Relaxed structures from a DFT study of a neutral N atom on Si's site in H-covered Si(001)-2×1

They can include metastable forms, forms that only their symmetry keeps from distorting, and reference structures, such as a clean host or a free molecule. Many lattices were held, and may come from another functional. Learned potentials proposed many of the starting structures, and made any amorphous part.

A slab (48 H, 1 N and 223 Si atoms, net moment 1 μB), relaxed in r2SCAN+rVV10 with the first 64 atoms held:
272
Lattice="15.3748 0 0 0 15.3748 0 0 0 32.5" pbc="T T F"
H 1.133 1.922 6
H 2.711 1.922 6
H 4.977 1.922 6
H 6.554 1.922 6
H 8.82 1.922 6
H 10.398 1.922 6
H 12.664 1.922 6
H 14.242 1.922 6
H 1.133 5.766 6
H 2.711 5.766 6
H 4.977 5.766 6
H 6.554 5.766 6
H 8.82 5.766 6
H 10.398 5.766 6
H 12.664 5.766 6
H 14.242 5.766 6
H 1.133 9.609 6
H 2.711 9.609 6
H 4.977 9.609 6
H 6.554 9.609 6
H 8.82 9.609 6
H 10.398 9.609 6
H 12.664 9.609 6
H 14.242 9.609 6
H 1.133 13.453 6
H 2.711 13.453 6
H 4.977 13.453 6
H 6.554 13.453 6
H 8.82 13.453 6
H 10.398 13.453 6
H 12.664 13.453 6
H 14.242 13.453 6
Si 0 1.922 6.968
Si 3.844 1.922 6.968
Si 7.687 1.922 6.968
Si 11.531 1.922 6.968
Si 0 5.766 6.968
Si 3.844 5.766 6.968
Si 7.687 5.766 6.968
Si 11.531 5.766 6.968
Si 0 9.609 6.968
Si 3.844 9.609 6.968
Si 7.687 9.609 6.968
Si 11.531 9.609 6.968
Si 0 13.453 6.968
Si 3.844 13.453 6.968
Si 7.687 13.453 6.968
Si 11.531 13.453 6.968
Si 0 0 8.327
Si 3.844 0 8.327
Si 7.687 0 8.327
Si 11.531 0 8.327
Si 0 3.844 8.327
Si 3.844 3.844 8.327
Si 7.687 3.844 8.327
Si 11.531 3.844 8.327
Si 0 7.687 8.327
Si 3.844 7.687 8.327
Si 7.687 7.687 8.327
Si 11.531 7.687 8.327
Si 0 11.531 8.327
Si 3.844 11.531 8.327
Si 7.687 11.531 8.327
Si 11.531 11.531 8.327
Si 1.922 0 9.673
Si 5.769 0 9.682
Si 9.606 0 9.675
Si 13.453 0 9.68
Si 1.922 3.843 9.672
Si 13.453 3.843 9.677
Si 5.785 3.875 9.707
Si 9.59 3.877 9.702
Si 1.922 7.687 9.67
Si 5.764 7.688 9.681
Si 9.611 7.687 9.674
Si 13.453 7.687 9.677
Si 1.922 11.531 9.672
Si 5.785 11.501 9.707
Si 9.59 11.498 9.702
Si 13.453 11.532 9.678
Si 1.924 1.923 11.02
Si 5.77 1.932 11.031
Si 9.606 1.932 11.017
Si 13.452 1.923 11.033
Si 1.923 5.766 11.017
Si 13.452 5.766 11.028
Si 1.924 9.608 11.017
Si 13.452 9.609 11.029
Si 5.77 13.443 11.031
Si 9.606 13.443 11.017
Si 1.924 13.452 11.021
Si 13.452 13.452 11.032
Si 5.811 5.817 11.095
Si 9.561 5.819 11.085
Si 5.811 9.559 11.093
Si 9.561 9.556 11.085
Si 0.008 1.922 12.376
Si 3.84 1.925 12.376
Si 11.521 1.925 12.375
Si 7.696 1.968 12.375
Si 0.007 5.765 12.372
Si 3.841 5.772 12.368
Si 11.52 5.771 12.368
Si 0.008 9.609 12.372
Si 3.841 9.603 12.368
Si 11.52 9.604 12.368
Si 3.841 13.45 12.375
Si 7.696 13.406 12.375
Si 11.521 13.45 12.375
Si 0.008 13.452 12.375
Si 7.691 6.021 12.555
Si 7.69 9.355 12.552
Si 0.012 0 13.727
Si 3.835 0 13.725
Si 7.7 0 13.713
Si 11.517 0 13.724
Si 0.012 3.845 13.725
Si 11.512 3.85 13.723
Si 3.84 3.85 13.723
Si 7.699 3.937 13.722
Si 0.013 7.687 13.72
Si 3.933 7.688 13.715
N 7.689 7.686 13.708
Si 11.428 7.687 13.713
Si 7.698 11.438 13.722
Si 0.012 11.53 13.725
Si 3.84 11.525 13.723
Si 11.511 11.525 13.723
Si 6.036 7.687 14.848
Si 9.35 7.686 14.895
Si 5.772 0 15.046
Si 13.448 3.846 15.048
Si 13.408 7.687 15.035
Si 13.448 11.529 15.048
Si 1.924 -0.001 15.101
Si 9.604 0 15.096
Si 13.451 0 15.052
Si 1.927 3.846 15.097
Si 5.776 3.845 15.051
Si 9.598 3.845 15.099
Si 1.97 7.687 15.082
Si 1.927 11.529 15.097
Si 5.775 11.529 15.051
Si 9.598 11.529 15.099
Si 5.83 5.818 16.308
Si 5.829 9.556 16.308
Si 5.772 1.921 16.389
Si 13.45 1.924 16.392
Si 1.931 5.774 16.449
Si 9.546 5.818 16.375
Si 13.444 5.773 16.381
Si 1.931 9.6 16.449
Si 9.545 9.556 16.374
Si 13.444 9.601 16.382
Si 5.772 13.453 16.389
Si 13.45 13.451 16.392
Si 1.925 1.924 16.46
Si 9.603 1.921 16.459
Si 1.925 13.45 16.461
Si 9.603 13.453 16.459
Si 3.921 5.803 17.717
Si 11.523 5.801 17.719
Si 3.921 9.571 17.717
Si 11.523 9.573 17.718
Si 3.886 1.924 17.775
Si 7.651 1.921 17.784
Si 11.56 1.924 17.775
Si 15.339 1.924 17.776
Si 7.651 5.765 17.771
Si 15.339 5.775 17.765
Si 7.65 9.61 17.771
Si 15.339 9.601 17.765
Si 11.56 13.45 17.775
Si 3.886 13.45 17.775
Si 7.651 13.454 17.784
Si 15.34 13.45 17.776
Si 3.9 -0.001 19.129
Si 7.637 0 19.139
Si 11.576 0 19.128
Si 15.325 0 19.128
Si 7.636 3.846 19.13
Si 3.919 3.871 19.092
Si 11.555 3.87 19.094
Si 15.325 3.853 19.12
Si 3.906 7.687 19.117
Si 7.636 7.688 19.126
Si 11.566 7.688 19.115
Si 15.325 7.688 19.127
Si 3.92 11.503 19.092
Si 7.636 11.528 19.13
Si 11.555 11.504 19.094
Si 15.326 11.522 19.121
Si 1.939 3.861 20.35
Si 1.926 -0.001 20.375
Si 9.61 0 20.388
Si 9.607 3.849 20.38
Si 1.929 7.687 20.368
Si 9.604 7.688 20.382
Si 1.94 11.514 20.351
Si 9.607 11.525 20.38
Si 5.765 0 20.59
Si 13.449 0 20.577
Si 5.765 3.849 20.581
Si 13.436 3.86 20.555
Si 5.768 7.687 20.585
Si 13.444 7.688 20.569
Si 5.765 11.525 20.581
Si 13.436 11.515 20.555
Si 1.934 1.935 21.674
Si 9.61 1.926 21.698
Si 1.928 5.767 21.688
Si 9.606 5.767 21.702
Si 1.928 9.607 21.689
Si 9.607 9.607 21.703
Si 1.934 13.439 21.675
Si 9.611 13.448 21.698
Si 5.764 1.926 21.976
Si 13.444 1.933 21.953
Si 5.765 5.766 21.98
Si 13.446 5.768 21.965
Si 5.765 9.607 21.98
Si 13.446 9.607 21.966
Si 5.764 13.448 21.977
Si 13.444 13.441 21.954
Si 0.113 1.933 23.165
Si 3.726 1.926 23.195
Si 7.802 1.925 23.2
Si 11.419 1.926 23.197
Si 0.112 5.766 23.181
Si 3.727 5.765 23.2
Si 7.801 5.766 23.206
Si 11.416 5.766 23.201
Si 0.112 9.608 23.182
Si 3.727 9.607 23.201
Si 7.8 9.608 23.207
Si 11.417 9.608 23.202
Si 0.113 13.44 23.165
Si 3.726 13.448 23.195
Si 7.802 13.449 23.2
Si 11.419 13.449 23.198
Si 0.706 -0.001 24.377
Si 3.111 -0.001 24.401
Si 8.409 0 24.414
Si 10.815 0 24.411
Si 0.712 3.844 24.403
Si 3.115 3.844 24.416
Si 8.408 3.844 24.423
Si 10.812 3.844 24.42
Si 0.712 7.687 24.404
Si 3.116 7.686 24.417
Si 8.407 7.687 24.426
Si 10.812 7.687 24.422
Si 0.712 11.53 24.404
Si 3.116 11.529 24.416
Si 8.408 11.53 24.423
Si 10.812 11.53 24.421
H 0.157 -0.001 25.765
H 3.632 0 25.8
H 7.876 -0.001 25.808
H 11.35 0 25.805
H 0.164 3.84 25.791
H 3.647 3.843 25.81
H 7.872 3.842 25.816
H 11.352 3.844 25.812
H 0.167 7.687 25.793
H 3.646 7.686 25.812
H 7.872 7.687 25.819
H 11.351 7.687 25.814
H 0.165 11.534 25.792
H 3.648 11.531 25.811
H 7.871 11.533 25.816
H 11.351 11.53 25.813

A slab (48 H, 1 N and 223 Si atoms, net moment 1 μB), relaxed in r2SCAN+rVV10 with the first 64 atoms held:
272
Lattice="15.3748 0 0 0 15.3748 0 0 0 32.5" pbc="T T F"
H 1.133 1.922 6
H 2.711 1.922 6
H 4.977 1.922 6
H 6.554 1.922 6
H 8.82 1.922 6
H 10.398 1.922 6
H 12.664 1.922 6
H 14.242 1.922 6
H 1.133 5.766 6
H 2.711 5.766 6
H 4.977 5.766 6
H 6.554 5.766 6
H 8.82 5.766 6
H 10.398 5.766 6
H 12.664 5.766 6
H 14.242 5.766 6
H 1.133 9.609 6
H 2.711 9.609 6
H 4.977 9.609 6
H 6.554 9.609 6
H 8.82 9.609 6
H 10.398 9.609 6
H 12.664 9.609 6
H 14.242 9.609 6
H 1.133 13.453 6
H 2.711 13.453 6
H 4.977 13.453 6
H 6.554 13.453 6
H 8.82 13.453 6
H 10.398 13.453 6
H 12.664 13.453 6
H 14.242 13.453 6
Si 0 1.922 6.968
Si 3.844 1.922 6.968
Si 7.687 1.922 6.968
Si 11.531 1.922 6.968
Si 0 5.766 6.968
Si 3.844 5.766 6.968
Si 7.687 5.766 6.968
Si 11.531 5.766 6.968
Si 0 9.609 6.968
Si 3.844 9.609 6.968
Si 7.687 9.609 6.968
Si 11.531 9.609 6.968
Si 0 13.453 6.968
Si 3.844 13.453 6.968
Si 7.687 13.453 6.968
Si 11.531 13.453 6.968
Si 0 0 8.327
Si 3.844 0 8.327
Si 7.687 0 8.327
Si 11.531 0 8.327
Si 0 3.844 8.327
Si 3.844 3.844 8.327
Si 7.687 3.844 8.327
Si 11.531 3.844 8.327
Si 0 7.687 8.327
Si 3.844 7.687 8.327
Si 7.687 7.687 8.327
Si 11.531 7.687 8.327
Si 0 11.531 8.327
Si 3.844 11.531 8.327
Si 7.687 11.531 8.327
Si 11.531 11.531 8.327
Si 1.925 0 9.674
Si 5.774 0 9.688
Si 9.609 0 9.679
Si 13.456 0 9.683
Si 1.923 3.84 9.67
Si 13.455 3.844 9.68
Si 5.776 3.85 9.687
Si 9.588 3.892 9.719
Si 1.922 7.687 9.671
Si 5.756 7.687 9.668
Si 9.616 7.687 9.672
Si 13.454 7.687 9.679
Si 1.923 11.535 9.67
Si 5.776 11.525 9.687
Si 9.588 11.483 9.719
Si 13.455 11.531 9.68
Si 1.938 1.921 11.023
Si 5.788 1.93 11.039
Si 9.621 1.938 11.023
Si 13.467 1.923 11.037
Si 1.914 5.761 11.012
Si 5.767 5.785 11.038
Si 13.448 5.767 11.034
Si 1.914 9.613 11.012
Si 5.766 9.59 11.038
Si 13.448 9.608 11.034
Si 5.788 13.445 11.039
Si 9.622 13.437 11.023
Si 1.938 13.453 11.023
Si 13.467 13.452 11.037
Si 9.546 5.849 11.114
Si 9.546 9.526 11.115
Si 0.026 1.922 12.381
Si 3.858 1.924 12.38
Si 11.54 1.927 12.383
Si 7.72 1.993 12.388
Si 0.011 5.764 12.377
Si 3.83 5.766 12.36
Si 11.525 5.777 12.389
Si 0.011 9.61 12.377
Si 3.83 9.609 12.36
Si 11.525 9.598 12.39
Si 7.72 13.381 12.388
Si 11.54 13.448 12.383
Si 0.026 13.453 12.381
Si 3.858 13.451 12.38
Si 7.59 6.091 12.506
Si 7.59 9.284 12.506
N 7.273 7.687 13.377
Si 0.042 0 13.734
Si 3.865 0 13.731
Si 7.734 0 13.72
Si 11.549 0.001 13.733
Si 0.042 3.844 13.732
Si 3.867 3.851 13.725
Si 11.547 3.851 13.736
Si 7.723 3.994 13.733
Si 0.075 7.687 13.727
Si 3.898 7.688 13.703
Si 11.593 7.688 13.746
Si 7.724 11.38 13.732
Si 0.042 11.53 13.732
Si 3.867 11.524 13.726
Si 11.547 11.525 13.736
Si 6.025 7.687 14.726
Si 1.957 0 15.11
Si 5.808 0 15.052
Si 9.64 0 15.109
Si 13.486 0 15.065
Si 1.961 3.845 15.104
Si 5.807 3.844 15.056
Si 13.488 3.845 15.064
Si 9.639 3.863 15.111
Si 1.997 7.687 15.098
Si 13.53 7.688 15.072
Si 1.961 11.529 15.104
Si 5.807 11.53 15.057
Si 9.639 11.511 15.111
Si 13.488 11.53 15.064
Si 9.794 7.687 15.213
Si 5.912 5.838 16.273
Si 5.911 9.536 16.274
Si 5.819 1.921 16.397
Si 13.497 1.923 16.409
Si 13.522 5.765 16.411
Si 13.521 9.61 16.411
Si 5.819 13.454 16.397
Si 13.497 13.452 16.409
Si 1.969 1.924 16.471
Si 9.649 1.929 16.465
Si 1.994 5.771 16.461
Si 9.696 5.756 16.503
Si 1.994 9.603 16.461
Si 9.695 9.618 16.502
Si 9.649 13.446 16.465
Si 1.969 13.45 16.471
Si 4.003 5.813 17.706
Si 4.003 9.561 17.706
Si 0.016 1.924 17.794
Si 3.936 1.924 17.782
Si 7.702 1.923 17.793
Si 11.611 1.925 17.793
Si 0.041 5.766 17.794
Si 7.72 5.774 17.775
Si 11.652 5.761 17.817
Si 0.04 9.608 17.793
Si 7.72 9.601 17.774
Si 11.651 9.614 17.817
Si 11.61 13.449 17.793
Si 0.015 13.451 17.795
Si 3.936 13.45 17.782
Si 7.702 13.452 17.793
Si 0.007 0 19.148
Si 3.955 0 19.14
Si 7.695 0 19.148
Si 11.631 0 19.146
Si 0.02 3.846 19.149
Si 3.991 3.878 19.092
Si 7.7 3.852 19.137
Si 0.018 7.687 19.149
Si 3.976 7.687 19.121
Si 7.706 7.687 19.141
Si 0.02 11.529 19.149
Si 3.991 11.496 19.092
Si 7.7 11.522 19.137
Si 11.653 3.837 19.163
Si 11.651 7.687 19.162
Si 11.653 11.538 19.163
Si 1.987 0 20.393
Si 9.666 0 20.405
Si 9.672 3.849 20.399
Si 2.016 3.861 20.366
Si 2.003 7.687 20.382
Si 9.674 7.687 20.405
Si 2.016 11.513 20.366
Si 9.672 11.526 20.399
Si 5.826 0 20.599
Si 13.51 0 20.601
Si 13.527 3.84 20.612
Si 5.833 3.85 20.59
Si 5.836 7.687 20.594
Si 13.525 7.687 20.612
Si 5.833 11.524 20.59
Si 13.527 11.534 20.612
Si 2.006 1.934 21.694
Si 9.673 1.926 21.719
Si 2 5.768 21.706
Si 9.676 5.766 21.724
Si 2 9.606 21.706
Si 9.676 9.609 21.724
Si 2.006 13.44 21.694
Si 9.673 13.449 21.718
Si 5.834 1.927 21.985
Si 13.523 1.919 22
Si 5.836 5.767 21.991
Si 13.524 5.764 22.003
Si 5.836 9.607 21.991
Si 13.524 9.61 22.003
Si 5.834 13.447 21.985
Si 13.523 13.455 22
Si 0.197 1.927 23.202
Si 3.803 1.925 23.21
Si 7.866 1.925 23.219
Si 11.484 1.923 23.222
Si 0.193 5.765 23.212
Si 3.802 5.766 23.215
Si 7.868 5.766 23.224
Si 11.486 5.765 23.226
Si 0.193 9.609 23.212
Si 3.803 9.608 23.215
Si 7.868 9.609 23.224
Si 11.486 9.61 23.226
Si 0.197 13.447 23.202
Si 3.803 13.449 23.209
Si 7.866 13.45 23.219
Si 11.484 13.451 23.221
Si 0.803 -0.001 24.414
Si 3.203 0 24.424
Si 8.468 0 24.435
Si 10.873 0 24.437
Si 0.796 3.843 24.432
Si 3.199 3.844 24.434
Si 8.472 3.843 24.442
Si 10.877 3.843 24.443
Si 0.796 7.687 24.433
Si 3.199 7.687 24.435
Si 8.473 7.687 24.443
Si 10.878 7.688 24.444
Si 0.796 11.531 24.432
Si 3.199 11.531 24.434
Si 8.472 11.531 24.442
Si 10.877 11.532 24.443
H 0.257 -0.001 25.804
H 3.74 0 25.817
H 7.931 0 25.828
H 11.407 0 25.831
H 0.253 3.842 25.823
H 3.738 3.842 25.825
H 7.934 3.842 25.835
H 11.413 3.841 25.836
H 0.254 7.687 25.824
H 3.738 7.687 25.827
H 7.936 7.687 25.836
H 11.413 7.688 25.837
H 0.253 11.533 25.823
H 3.739 11.533 25.825
H 7.934 11.532 25.834
H 11.412 11.534 25.836

A slab (47 H, 1 N and 223 Si atoms), relaxed in r2SCAN+rVV10 with the first 64 atoms held:
271
Lattice="15.3748 0 0 0 15.3748 0 0 0 32.5" pbc="T T F"
H 1.133 1.922 6
H 2.711 1.922 6
H 4.977 1.922 6
H 6.554 1.922 6
H 8.82 1.922 6
H 10.398 1.922 6
H 12.664 1.922 6
H 14.242 1.922 6
H 1.133 5.766 6
H 2.711 5.766 6
H 4.977 5.766 6
H 6.554 5.766 6
H 8.82 5.766 6
H 10.398 5.766 6
H 12.664 5.766 6
H 14.242 5.766 6
H 1.133 9.609 6
H 2.711 9.609 6
H 4.977 9.609 6
H 6.554 9.609 6
H 8.82 9.609 6
H 10.398 9.609 6
H 12.664 9.609 6
H 14.242 9.609 6
H 1.133 13.453 6
H 2.711 13.453 6
H 4.977 13.453 6
H 6.554 13.453 6
H 8.82 13.453 6
H 10.398 13.453 6
H 12.664 13.453 6
H 14.242 13.453 6
Si 0 1.922 6.968
Si 3.844 1.922 6.968
Si 7.687 1.922 6.968
Si 11.531 1.922 6.968
Si 0 5.766 6.968
Si 3.844 5.766 6.968
Si 7.687 5.766 6.968
Si 11.531 5.766 6.968
Si 0 9.609 6.968
Si 3.844 9.609 6.968
Si 7.687 9.609 6.968
Si 11.531 9.609 6.968
Si 0 13.453 6.968
Si 3.844 13.453 6.968
Si 7.687 13.453 6.968
Si 11.531 13.453 6.968
Si 0 0 8.327
Si 3.844 0 8.327
Si 7.687 0 8.327
Si 11.531 0 8.327
Si 0 3.844 8.327
Si 3.844 3.844 8.327
Si 7.687 3.844 8.327
Si 11.531 3.844 8.327
Si 0 7.687 8.327
Si 3.844 7.687 8.327
Si 7.687 7.687 8.327
Si 11.531 7.687 8.327
Si 0 11.531 8.327
Si 3.844 11.531 8.327
Si 7.687 11.531 8.327
Si 11.531 11.531 8.327
Si 1.922 0 9.677
Si 5.765 0 9.686
Si 9.609 0 9.679
Si 13.453 0 9.685
Si 1.922 3.844 9.678
Si 5.765 3.843 9.687
Si 9.609 3.843 9.679
Si 13.453 3.842 9.687
Si 1.922 7.687 9.679
Si 5.765 7.688 9.687
Si 9.609 7.688 9.68
Si 13.453 7.687 9.687
Si 1.922 11.531 9.678
Si 5.765 11.532 9.687
Si 9.609 11.532 9.679
Si 13.454 11.532 9.687
Si 1.922 1.921 11.029
Si 5.764 1.92 11.046
Si 9.609 1.921 11.033
Si 13.455 1.919 11.047
Si 1.922 5.765 11.032
Si 5.764 5.765 11.046
Si 9.61 5.765 11.033
Si 13.454 5.764 11.046
Si 1.922 9.61 11.032
Si 5.765 9.61 11.046
Si 9.61 9.61 11.033
Si 13.455 9.61 11.046
Si 1.923 13.453 11.03
Si 5.764 13.454 11.046
Si 9.61 13.454 11.033
Si 13.455 13.455 11.047
Si 0.012 1.918 12.396
Si 3.833 1.92 12.396
Si 7.694 1.919 12.395
Si 11.525 1.92 12.396
Si 0.009 5.763 12.397
Si 3.835 5.764 12.397
Si 7.694 5.764 12.396
Si 11.525 5.764 12.396
Si 0.01 9.612 12.397
Si 3.835 9.611 12.397
Si 7.695 9.61 12.396
Si 11.525 9.611 12.396
Si 0.012 13.457 12.396
Si 3.834 13.455 12.396
Si 7.694 13.455 12.396
Si 11.525 13.455 12.396
Si 0.022 0 13.762
Si 3.827 0 13.756
Si 7.697 0 13.757
Si 11.522 0 13.757
Si 0.015 3.837 13.752
Si 3.83 3.841 13.754
Si 7.697 3.84 13.752
Si 11.522 3.841 13.752
Si 0.015 7.687 13.753
Si 3.831 7.687 13.753
Si 7.699 7.687 13.752
Si 11.523 7.687 13.751
Si 0.015 11.537 13.752
Si 3.83 11.535 13.754
Si 7.698 11.534 13.753
Si 11.523 11.534 13.752
Si 5.759 0 15.087
Si 9.609 -0.001 15.138
Si 13.46 -0.001 15.087
Si 1.921 3.838 15.139
Si 5.763 3.839 15.086
Si 9.61 3.838 15.13
Si 13.457 3.835 15.084
Si 1.922 7.688 15.139
Si 5.764 7.687 15.085
Si 9.611 7.687 15.13
Si 13.457 7.687 15.085
Si 1.922 11.538 15.139
Si 5.764 11.536 15.086
Si 9.611 11.535 15.131
Si 13.458 11.539 15.084
Si 1.928 0.001 15.158
Si 5.759 1.918 16.437
Si 13.459 1.916 16.439
Si 5.761 5.762 16.428
Si 13.462 5.758 16.425
Si 5.761 9.612 16.428
Si 13.463 9.616 16.425
Si 5.759 13.456 16.437
Si 13.459 13.458 16.439
Si 1.928 1.928 16.527
Si 9.61 1.921 16.506
Si 1.92 5.76 16.501
Si 9.611 5.761 16.492
Si 1.92 9.616 16.501
Si 9.612 9.612 16.492
Si 1.927 13.448 16.527
Si 9.61 13.453 16.506
Si 7.645 1.914 17.823
Si 11.571 1.91 17.826
Si 15.337 1.925 17.845
Si 3.876 5.759 17.822
Si 7.651 5.759 17.81
Si 11.575 5.753 17.805
Si 15.34 5.762 17.829
Si 3.876 9.615 17.822
Si 7.651 9.614 17.81
Si 11.575 9.62 17.806
Si 15.341 9.613 17.829
Si 15.336 13.45 17.845
Si 7.645 13.46 17.823
Si 11.571 13.463 17.827
Si 3.89 1.931 17.855
Si 3.89 13.444 17.854
Si 11.603 7.686 19.135
Si 3.899 0 19.205
Si 7.635 -0.001 19.194
Si 11.57 -0.001 19.204
Si 15.319 0 19.201
Si 7.626 3.838 19.17
Si 11.595 3.834 19.171
Si 3.912 3.862 19.216
Si 15.32 3.852 19.205
Si 3.876 7.687 19.16
Si 7.636 7.686 19.153
Si 15.329 7.687 19.181
Si 3.912 11.512 19.216
Si 7.627 11.536 19.17
Si 11.596 11.538 19.171
Si 15.321 11.523 19.204
Si 9.608 3.796 20.39
Si 1.921 7.687 20.44
Si 9.633 7.685 20.361
Si 9.608 11.575 20.39
Si 1.92 0 20.452
Si 9.595 -0.001 20.47
Si 1.925 3.849 20.453
Si 1.926 11.525 20.453
Si 5.748 7.686 20.593
Si 13.45 7.687 20.623
Si 5.774 -0.001 20.663
Si 13.444 -0.001 20.661
Si 5.798 3.877 20.683
Si 13.44 3.857 20.665
Si 5.798 11.496 20.682
Si 13.441 11.517 20.665
Si 9.623 5.737 21.637
Si 9.622 9.634 21.636
Si 1.919 1.924 21.769
Si 9.596 1.93 21.779
Si 1.924 5.773 21.77
Si 1.925 9.602 21.77
Si 9.597 13.442 21.779
Si 1.92 13.45 21.77
Si 5.773 1.936 22.052
Si 13.439 1.928 22.055
Si 5.81 5.843 22.065
Si 13.421 5.799 22.053
Si 5.81 9.53 22.065
Si 13.421 9.574 22.053
Si 5.774 13.437 22.052
Si 13.44 13.445 22.055
Si 11.336 5.792 23.229
Si 7.925 6.068 23.198
Si 7.924 9.302 23.197
Si 11.335 9.579 23.229
Si 0.109 1.925 23.272
Si 3.73 1.926 23.268
Si 11.4 1.936 23.285
Si 7.796 2.004 23.294
Si 0.102 5.775 23.265
Si 3.744 5.782 23.268
Si 0.102 9.599 23.265
Si 3.745 9.591 23.269
Si 0.11 13.449 23.272
Si 3.731 13.447 23.268
Si 7.796 13.367 23.293
Si 11.401 13.436 23.285
N 8.494 7.685 23.792
Si 10.265 7.686 24.222
Si 0.719 0 24.486
Si 3.126 -0.001 24.484
Si 0.72 3.853 24.48
Si 3.129 3.854 24.479
Si 10.786 3.882 24.474
Si 8.392 4.038 24.469
Si 0.712 7.686 24.494
Si 3.113 7.686 24.498
Si 8.391 11.333 24.468
Si 0.721 11.521 24.48
Si 3.129 11.519 24.479
Si 10.785 11.489 24.473
Si 8.389 15.373 24.485
Si 10.794 15.373 24.487
H 10.355 7.686 25.708
H 0.187 -0.001 25.88
H 3.66 0 25.877
H 0.192 3.856 25.876
H 3.657 3.852 25.875
H 11.338 3.926 25.86
H 7.863 4.004 25.865
H 0.167 7.686 25.884
H 3.65 7.687 25.891
H 7.862 11.366 25.865
H 11.338 11.445 25.859
H 0.192 11.518 25.877
H 3.658 11.521 25.875
H 7.87 15.373 25.885
H 11.323 15.373 25.883
